Relaxed point defects in Sr2IrO3 (Immm)

Each is one defect in a periodic cell, named by the atoms that it adds and removes. Nearby atoms may have rearranged, and its site needn't be the most stable one. Unless it was free, the lattice is the bulk crystal's, which may come from another functional.

One interstitial He atom (HeIr4O12Sr8), relaxed in r2SCAN with the lattice free:
25
Lattice="1.8478 -1.9229 -6.4877 -0.0087 7.6806 0.0008 11.0738 -0.0137 -12.9751" pbc="T T T"
O 11.096 -0.036 -14.968
O 10.965 3.855 -14.955
Sr 9.227 1.911 -14.814
Sr 9.224 5.752 -14.806
Ir 7.401 -0.01 -12.891
O 7.404 1.909 -12.888
Ir 7.384 3.83 -12.885
O 7.362 5.751 -12.889
Sr 9.241 1.908 -10.958
Sr 9.154 5.759 -10.973
O 7.368 -0.01 -10.795
O 7.39 3.83 -10.797
O 5.641 1.913 -8.476
O 5.509 5.751 -8.487
Sr 3.696 -0.065 -8.305
Sr 3.679 3.887 -8.297
O 1.844 -0.001 -6.44
Ir 1.824 1.915 -6.389
Ir 1.834 5.762 -6.384
O 1.834 3.838 -6.342
Sr 3.676 -0.001 -4.476
Sr 3.753 3.825 -4.491
O 1.857 1.841 -4.309
O 1.827 5.833 -4.311
He 1.841 3.836 -3.145
